Relaxed structures from a DFT study of these cases:
- the sublimation Nb2Cl10(s) → Nb2Cl10(g); molecular crystal, 2 formula units per primitive cell
- the sublimation 1/2 Nb2Cl10(s) → NbCl5(g); molecular crystal, 2 formula units per primitive cell
- gaseous Nb2Cl10 in the saturated vapor over solid Nb2Cl10; molecular crystal, 2 formula units per primitive cell
- gaseous NbCl5 in the saturated vapor over solid Nb2Cl10; molecular crystal, 2 formula units per primitive cell
- gaseous NbCl5, the monomer of Nb2Cl10; 2 formula units per primitive cell

They can include metastable forms, forms that only their symmetry keeps from distorting, and reference structures, such as a clean host or a free molecule. Many lattices were held, and may come from another functional.

The crystal (Nb2Cl10), relaxed in rev-vdW-DF2 with the lattice free:
{"group": "P2_1/c", "cell": {"a": 7.795, "b": 10.163, "c": 11.132, "beta": 134.06}, "sites": [["Cl", "4e", 0.0727, 0.1228, 0.4357], ["Cl", "4e", 0.107, 0.6177, 0.438], ["Cl", "4e", 0.3203, 0.1117, 0.8599], ["Cl", "4e", 0.3219, 0.6378, 0.8685], ["Cl", "4e", 0.4932, 0.1243, 0.2295], ["Nb", "4e", 0.2809, 0.6405, 0.3348]]}

A free molecule (10 Cl and 2 Nb atoms), relaxed in rev-vdW-DF2:
12
pbc="F F F"
Cl 2.609 2.795 0.42
Cl 2.656 -0.176 -1.13
Cl 1.201 2.328 -2.817
Cl -0.702 2.804 -0.099
Cl -2.609 -2.795 -0.42
Cl -2.656 0.176 1.13
Cl -1.201 -2.328 2.817
Cl 0.702 -2.804 0.099
Cl 0.639 0.212 1.469
Cl -0.639 -0.212 -1.469
Nb 1.114 1.499 -0.701
Nb -1.114 -1.499 0.701

A free molecule (5 Cl and 1 Nb atoms), relaxed in rev-vdW-DF2:
6
pbc="F F F"
Cl -0.973 -1.385 -1.599
Cl 0.278 1.623 -1.574
Cl 1.637 -1.546 0.343
Cl -1.915 -0.076 1.231
Cl 0.973 1.385 1.599
Nb 0 0 0
